Relaxed surfaces of HoSnPd2 (Fm-3m)

Miller indices refer to the conventional cell with roughly a = 6.7 Å. A slab's termination, or an adsorbate's site, needn't be the most stable one. Unless it was free, the lattice is the bulk crystal's, which may come from another functional.

A (110) slab (7 Ho, 14 Pd and 7 Sn atoms), relaxed in r2SCAN:
28
Lattice="4.7484 0 0 0 6.7153 0 0 0 29.5852" pbc="T T F"
Ho 0 0 7.508
Sn 0 3.358 7.648
Pd 2.374 1.806 7.813
Pd 2.374 4.909 7.813
Pd 0 1.54 9.866
Pd 0 5.175 9.866
Sn 2.374 0 9.957
Ho 2.374 3.358 10.102
Ho 0 0 12.365
Sn 0 3.358 12.406
Pd 2.374 1.685 12.466
Pd 2.374 5.03 12.466
Sn 2.374 0 14.793
Pd 0 1.605 14.793
Ho 2.374 3.358 14.793
Pd 0 5.11 14.793
Pd 2.374 1.685 17.119
Pd 2.374 5.03 17.119
Ho 0 0 17.22
Sn 0 3.358 17.179
Ho 2.374 3.358 19.483
Sn 2.374 0 19.628
Pd 0 1.54 19.72
Pd 0 5.175 19.72
Pd 2.374 1.806 21.773
Pd 2.374 4.909 21.773
Sn 0 3.358 21.937
Ho 0 0 22.078

A (331) slab (14 Ho, 28 Pd and 14 Sn atoms), relaxed in r2SCAN with the first 22 atoms held:
56
Lattice="9.4968 0 0 2.3742 10.3489 0 0 0 26.1241" pbc="T T F"
Pd 2.374 9.26 11.136
Pd 7.123 9.26 11.136
Ho 4.748 7.626 11.521
Ho 9.497 7.626 11.521
Pd 2.374 5.991 11.907
Pd 7.123 5.991 11.907
Sn 4.748 4.357 12.292
Sn 9.497 4.357 12.292
Pd 2.374 2.723 12.677
Pd 7.123 2.723 12.677
Ho 4.748 1.089 13.062
Ho 9.497 1.089 13.062
Pd 4.748 9.804 13.447
Pd 9.497 9.804 13.447
Sn 2.374 8.17 13.832
Sn 7.123 8.17 13.832
Pd 4.748 6.536 14.218
Pd 9.497 6.536 14.218
Ho 2.374 4.902 14.603
Ho 7.123 4.902 14.603
Pd 4.748 3.268 14.988
Pd 9.497 3.268 14.988
Sn 4.735 3.086 7.841
Pd 2.521 1.508 8.356
Pd 6.956 1.519 8.362
Ho 7.121 10.232 8.371
Ho 11.856 10.338 8.426
Pd 9.508 8.633 8.981
Pd 4.718 8.677 9.005
Sn 2.399 7.091 9.217
Sn 7.082 7.086 9.214
Pd 4.726 5.44 9.57
Pd 9.492 5.643 9.703
Ho 2.307 3.849 9.873
Ho 7.171 3.859 9.877
Pd 9.479 2.091 10.31
Pd 4.752 2.181 10.526
Sn 2.364 0.521 10.796
Sn 7.13 0.506 10.791
Sn 2.385 1.657 15.328
Sn 7.115 1.673 15.334
Pd 11.868 10.346 15.598
Pd 4.766 0.087 15.814
Ho 9.448 8.669 16.248
Ho 4.816 8.679 16.251
Pd 7.128 6.885 16.422
Pd 2.396 7.088 16.555
Sn 4.723 5.437 16.907
Sn 9.537 5.442 16.911
Pd 2.404 3.851 17.119
Pd 7.111 3.895 17.143
Ho 4.764 2.19 17.698
Pd 2.227 0.671 17.768
Pd 7.289 0.66 17.762
Ho 9.498 2.296 17.753
Sn 2.388 9.442 18.283

A (111) slab (8 Ho, 16 Pd and 8 Sn atoms), relaxed in r2SCAN:
32
Lattice="4.7484 0 0 0 8.2245 0 0 0 30.8483" pbc="T T F"
Sn 0 2.702 7.848
Pd 2.374 1.541 8.817
Pd 0 5.287 8.87
Ho 0 8.116 9.421
Ho 2.374 4.143 9.532
Pd 2.374 6.862 10.551
Pd 0 2.531 10.676
Sn 2.374 1.325 11.538
Sn 0 5.458 11.567
Pd 2.374 4.121 12.43
Pd 0 8.203 12.391
Ho 2.374 6.845 13.444
Ho 0 2.73 13.5
Pd 2.374 1.348 14.484
Pd 0 5.483 14.531
Sn 2.374 4.117 15.431
Sn 0 8.22 15.418
Pd 2.374 6.854 16.318
Pd 0 2.764 16.364
Ho 2.374 1.382 17.348
Ho 0 5.492 17.404
Pd 0 8.216 18.418
Pd 2.374 4.133 18.457
Sn 0 2.787 19.31
Sn 2.374 6.878 19.281
Pd 2.374 1.581 20.172
Pd 0 5.475 20.298
Ho 0 8.194 21.316
Ho 2.374 4.221 21.427
Pd 0 2.572 22.032
Pd 2.374 7.049 21.979
Sn 2.374 1.41 23

A (311) slab (14 Ho, 28 Pd and 14 Sn atoms), relaxed in r2SCAN:
56
Lattice="4.7484 0 0 0 15.7487 0 0 0 29.5131" pbc="T T F"
Ho 0 15.657 8.109
Pd 2.374 5 8.425
Sn 0 9.906 8.497
Sn 2.374 2.211 8.649
Pd 0 12.678 8.629
Pd 2.374 8.777 9.22
Pd 0 7.179 9.314
Pd 2.374 14.432 9.252
Ho 0 4.306 9.595
Ho 2.374 11.613 9.743
Pd 0 1.582 10.207
Sn 2.374 6.457 10.674
Sn 0 14.171 10.836
Pd 2.374 3.403 11.275
Ho 2.374 0.556 11.535
Pd 0 11.459 11.482
Ho 0 8.656 11.576
Pd 0 5.784 12.135
Pd 2.374 13.423 12.206
Sn 0 2.928 12.721
Sn 2.374 10.721 12.914
Pd 0 0.073 13.113
Pd 2.374 7.898 13.242
Ho 2.374 5.038 13.685
Ho 0 12.915 13.879
Pd 2.374 2.07 14.065
Pd 0 9.98 14.252
Sn 0 7.159 14.757
Sn 2.374 15.033 14.757
Pd 0 4.337 15.261
Pd 2.374 12.247 15.448
Ho 0 1.403 15.634
Ho 2.374 9.279 15.828
Pd 2.374 6.419 16.272
Pd 0 14.244 16.4
Sn 2.374 3.596 16.599
Sn 0 11.389 16.792
Pd 2.374 0.894 17.307
Pd 0 8.533 17.378
Ho 0 5.661 17.937
Pd 0 2.858 18.031
Ho 2.374 13.761 17.978
Pd 2.374 10.914 18.238
Sn 0 0.146 18.677
Sn 2.374 7.86 18.839
Pd 0 12.735 19.306
Ho 2.374 2.704 19.77
Ho 0 10.011 19.918
Pd 0 7.138 20.199
Pd 2.374 5.54 20.293
Pd 2.374 15.633 20.262
Pd 0 1.639 20.884
Sn 2.374 12.106 20.865
Sn 0 4.411 21.016
Pd 2.374 9.317 21.088
Ho 0 14.409 21.404
